Relaxed structures: Fm-3m Cu(111) on Pnma Cd2GeAs4(100)

18 cells of Cu(111) on 1 of Cd2GeAs4(100), with [10-1] along [010]; the film is strained by −2.1% and −2.9% in the plane and +1.7% along its normal. The learned potential PET-MAD placed the film on the substrate, for up to three pairs of terminations. DFT then relaxed up to 6 Å on each side of the interface, with the rest of the substrate held and the rest of the film rigid, and the same atoms of each slab alone.

The interface (As56Cd28Cu108Ge14), relaxed in r2SCAN+rVV10:
206
Lattice="7.4164 0 0 0 12.7301 0 0 0 50.4" pbc="T T F"
As 1.854 12.379 7.289
Ge 5.564 5.443 7.462
As 1.857 5.374 7.576
As 3.788 8.623 7.899
As 7.34 8.62 7.896
Cd 0.331 1.641 8.19
Cd 3.379 1.635 8.195
As 3.714 4.215 8.656
As 7.415 4.215 8.655
Ge 1.857 7.505 8.863
Cd 0.101 11.1 8.931
Cd 3.604 11.102 8.933
As 5.566 0.368 9.068
As 5.563 7.472 9.084
As 1.854 0.993 11.149
Cd 0.178 4.727 11.236
Cd 3.529 4.726 11.238
As 1.855 6.883 11.251
Ge 5.564 1.029 11.372
As 3.794 10.509 11.601
As 7.333 10.507 11.602
As 0.098 2.228 12.264
As 3.61 2.228 12.264
Ge 1.854 11.678 12.514
As 5.562 5.852 12.614
Cd 3.898 8.021 12.605
Cd 7.226 8.021 12.605
As 5.562 11.749 12.767
As 1.854 5.384 14.725
Cd 0.19 1.656 14.887
Cd 3.518 1.656 14.887
As 1.854 12.217 14.879
Ge 5.562 5.313 14.978
As 3.806 8.593 15.229
As 7.318 8.593 15.229
As 0.098 4.137 15.879
As 3.61 4.137 15.879
Ge 1.854 7.417 16.13
As 5.562 0.513 16.229
Cd 3.898 11.075 16.22
Cd 7.226 11.075 16.22
As 5.562 7.346 16.382
As 1.854 0.981 18.34
Cd 0.19 4.71 18.503
Cd 3.518 4.71 18.503
As 1.854 6.878 18.494
Ge 5.562 1.052 18.593
As 3.806 10.502 18.844
As 7.318 10.502 18.844
As 0.098 2.228 19.494
As 3.61 2.228 19.494
Ge 1.854 11.678 19.745
As 5.562 5.852 19.844
Cd 3.898 8.021 19.835
Cd 7.226 8.021 19.835
As 5.562 11.749 19.997
As 1.854 5.384 21.956
Cd 0.19 1.656 22.118
Cd 3.518 1.656 22.118
As 1.854 12.217 22.109
Ge 5.562 5.313 22.208
As 3.806 8.593 22.459
As 7.318 8.593 22.459
As 0.098 4.137 23.109
As 3.61 4.137 23.109
Ge 1.854 7.417 23.36
As 5.562 0.513 23.459
Cd 3.898 11.075 23.45
Cd 7.226 11.075 23.45
As 5.562 7.346 23.612
As 1.854 0.981 25.571
Cd 0.19 4.71 25.733
Cd 3.518 4.71 25.733
As 1.854 6.878 25.724
Ge 5.562 1.052 25.823
As 3.806 10.502 26.074
As 7.318 10.502 26.074
As 0.109 2.233 26.739
As 3.601 2.234 26.739
Cd 3.953 7.981 26.917
Cd 7.173 7.982 26.919
Ge 1.856 11.686 26.967
As 5.565 5.781 27.074
As 5.562 11.738 27.228
As 1.876 5.404 29.279
As 1.871 12.246 29.323
Cd 0.23 1.695 29.387
Cd 3.518 1.691 29.388
Ge 5.582 5.249 29.457
As 0.02 8.603 29.475
As 3.735 8.604 29.477
As 0.135 4.178 30.535
As 3.616 4.176 30.535
As 5.586 7.457 30.568
Cd 3.885 10.993 30.588
Cd 7.28 10.991 30.587
Ge 1.878 7.465 30.67
As 5.585 0.631 30.769
Cu 1.898 5.394 32.717
Cu 4.35 5.357 32.728
Cu 6.86 5.357 32.73
Cu 5.603 11.72 32.694
Cu 1.896 1.137 32.835
Cu 4.354 1.138 32.806
Cu 6.854 1.135 32.797
Cu 5.605 3.245 32.797
Cu 0.669 3.251 32.765
Cu 3.123 3.252 32.766
Cu 0.681 7.521 32.841
Cu 3.113 7.521 32.836
Cu 1.898 9.666 32.78
Cu 5.604 7.489 32.879
Cu 4.356 9.637 32.882
Cu 6.855 9.636 32.884
Cu 0.684 11.76 32.935
Cu 3.11 11.762 32.943
Cu 0.652 1.832 34.867
Cu 3.145 1.832 34.87
Cu 5.608 1.826 34.892
Cu 4.378 3.939 34.878
Cu 6.837 3.939 34.88
Cu 1.898 3.953 34.854
Cu 5.607 6.038 34.86
Cu 0.661 6.056 34.864
Cu 3.138 6.057 34.863
Cu 1.9 8.2 34.93
Cu 4.366 8.181 34.915
Cu 6.848 8.181 34.915
Cu 0.668 10.306 34.946
Cu 3.13 10.305 34.947
Cu 5.607 10.327 34.912
Cu 4.388 12.437 34.92
Cu 6.827 12.437 34.917
Cu 1.898 12.451 34.964
Cu 0.661 0.386 36.995
Cu 3.139 0.385 36.996
Cu 5.608 0.382 37.001
Cu 1.899 2.494 36.963
Cu 4.376 2.499 36.984
Cu 6.841 2.499 36.983
Cu 0.665 4.614 36.967
Cu 3.135 4.614 36.965
Cu 5.608 4.614 36.982
Cu 1.9 6.733 36.967
Cu 4.375 6.729 36.98
Cu 6.842 6.729 36.98
Cu 0.659 8.856 37.008
Cu 3.142 8.856 37.009
Cu 5.609 8.857 36.984
Cu 1.9 10.985 37.008
Cu 4.37 10.982 37
Cu 6.847 10.983 36.999
Cu 1.9 1.05 39.07
Cu 4.372 1.05 39.07
Cu 6.845 1.05 39.07
Cu 0.664 3.172 39.07
Cu 3.136 3.172 39.07
Cu 5.608 3.172 39.07
Cu 1.9 5.294 39.07
Cu 4.372 5.294 39.07
Cu 6.845 5.294 39.07
Cu 0.664 7.415 39.07
Cu 3.136 7.415 39.07
Cu 5.608 7.415 39.07
Cu 1.9 9.537 39.07
Cu 4.372 9.537 39.07
Cu 6.845 9.537 39.07
Cu 0.664 11.659 39.07
Cu 3.136 11.659 39.07
Cu 5.608 11.659 39.07
Cu 0.661 1.747 41.129
Cu 3.133 1.747 41.129
Cu 5.605 1.747 41.129
Cu 1.897 3.868 41.129
Cu 4.369 3.868 41.129
Cu 6.841 3.868 41.129
Cu 0.661 5.99 41.129
Cu 3.133 5.99 41.129
Cu 5.605 5.99 41.129
Cu 1.897 8.112 41.129
Cu 4.369 8.112 41.129
Cu 6.841 8.112 41.129
Cu 0.661 10.233 41.129
Cu 3.133 10.233 41.129
Cu 5.605 10.233 41.129
Cu 1.897 12.355 41.129
Cu 4.369 12.355 41.129
Cu 6.841 12.355 41.129
Cu 0.662 0.327 43.194
Cu 3.134 0.327 43.194
Cu 5.606 0.327 43.194
Cu 1.898 2.449 43.194
Cu 4.37 2.449 43.194
Cu 6.842 2.449 43.194
Cu 0.662 4.57 43.194
Cu 3.134 4.57 43.194
Cu 5.606 4.57 43.194
Cu 1.898 6.692 43.194
Cu 4.37 6.692 43.194
Cu 6.842 6.692 43.194
Cu 0.662 8.814 43.194
Cu 3.134 8.814 43.194
Cu 5.606 8.814 43.194
Cu 1.898 10.935 43.194
Cu 4.37 10.935 43.194
Cu 6.842 10.935 43.194

The strained slab of Fm-3m Cu(111) alone (Cu108), relaxed in r2SCAN+rVV10:
108
Lattice="7.4164 0 0 0 12.7301 0 0 0 24" pbc="T T F"
Cu 1.91 1.145 6.786
Cu 4.382 1.145 6.786
Cu 6.854 1.145 6.786
Cu 0.673 3.267 6.786
Cu 3.146 3.267 6.786
Cu 5.618 3.267 6.786
Cu 1.91 5.388 6.786
Cu 4.382 5.388 6.786
Cu 6.854 5.388 6.786
Cu 0.673 7.51 6.786
Cu 3.146 7.51 6.786
Cu 5.618 7.51 6.786
Cu 1.91 9.632 6.786
Cu 4.382 9.632 6.786
Cu 6.854 9.632 6.786
Cu 0.673 11.754 6.786
Cu 3.146 11.753 6.786
Cu 5.618 11.753 6.786
Cu 0.673 1.846 8.866
Cu 3.146 1.846 8.866
Cu 5.618 1.846 8.867
Cu 1.909 3.968 8.867
Cu 4.381 3.968 8.867
Cu 6.854 3.968 8.867
Cu 0.673 6.09 8.866
Cu 3.146 6.09 8.866
Cu 5.618 6.09 8.866
Cu 1.91 8.211 8.866
Cu 4.382 8.211 8.867
Cu 6.854 8.211 8.867
Cu 0.673 10.333 8.867
Cu 3.146 10.333 8.867
Cu 5.618 10.333 8.866
Cu 1.909 12.455 8.867
Cu 4.382 12.455 8.866
Cu 6.854 12.455 8.866
Cu 0.673 0.41 10.956
Cu 3.146 0.41 10.956
Cu 5.618 0.409 10.956
Cu 1.91 2.531 10.956
Cu 4.382 2.531 10.956
Cu 6.854 2.531 10.956
Cu 0.673 4.653 10.956
Cu 3.146 4.653 10.956
Cu 5.618 4.653 10.956
Cu 1.91 6.775 10.956
Cu 4.382 6.775 10.956
Cu 6.854 6.775 10.956
Cu 0.673 8.896 10.956
Cu 3.146 8.896 10.956
Cu 5.618 8.896 10.956
Cu 1.91 11.018 10.956
Cu 4.382 11.018 10.956
Cu 6.854 11.018 10.956
Cu 1.91 1.101 13.032
Cu 4.382 1.101 13.032
Cu 6.854 1.101 13.032
Cu 0.674 3.223 13.032
Cu 3.146 3.223 13.032
Cu 5.618 3.223 13.032
Cu 1.91 5.345 13.032
Cu 4.382 5.345 13.032
Cu 6.854 5.345 13.032
Cu 0.674 7.466 13.032
Cu 3.146 7.466 13.032
Cu 5.618 7.466 13.032
Cu 1.91 9.588 13.032
Cu 4.382 9.588 13.032
Cu 6.854 9.588 13.032
Cu 0.674 11.71 13.032
Cu 3.146 11.71 13.032
Cu 5.618 11.71 13.032
Cu 0.67 1.797 15.092
Cu 3.142 1.797 15.092
Cu 5.614 1.797 15.092
Cu 1.906 3.919 15.092
Cu 4.378 3.919 15.092
Cu 6.851 3.919 15.092
Cu 0.67 6.041 15.092
Cu 3.142 6.041 15.092
Cu 5.614 6.041 15.092
Cu 1.906 8.163 15.092
Cu 4.378 8.163 15.092
Cu 6.851 8.163 15.092
Cu 0.67 10.284 15.092
Cu 3.142 10.284 15.092
Cu 5.614 10.284 15.092
Cu 1.906 12.406 15.092
Cu 4.378 12.406 15.092
Cu 6.851 12.406 15.092
Cu 0.672 0.378 17.156
Cu 3.144 0.378 17.156
Cu 5.616 0.378 17.156
Cu 1.908 2.499 17.156
Cu 4.38 2.499 17.156
Cu 6.852 2.499 17.156
Cu 0.672 4.621 17.156
Cu 3.144 4.621 17.156
Cu 5.616 4.621 17.156
Cu 1.908 6.743 17.156
Cu 4.38 6.743 17.156
Cu 6.852 6.743 17.156
Cu 0.672 8.864 17.156
Cu 3.144 8.864 17.156
Cu 5.616 8.864 17.156
Cu 1.908 10.986 17.156
Cu 4.38 10.986 17.156
Cu 6.852 10.986 17.156
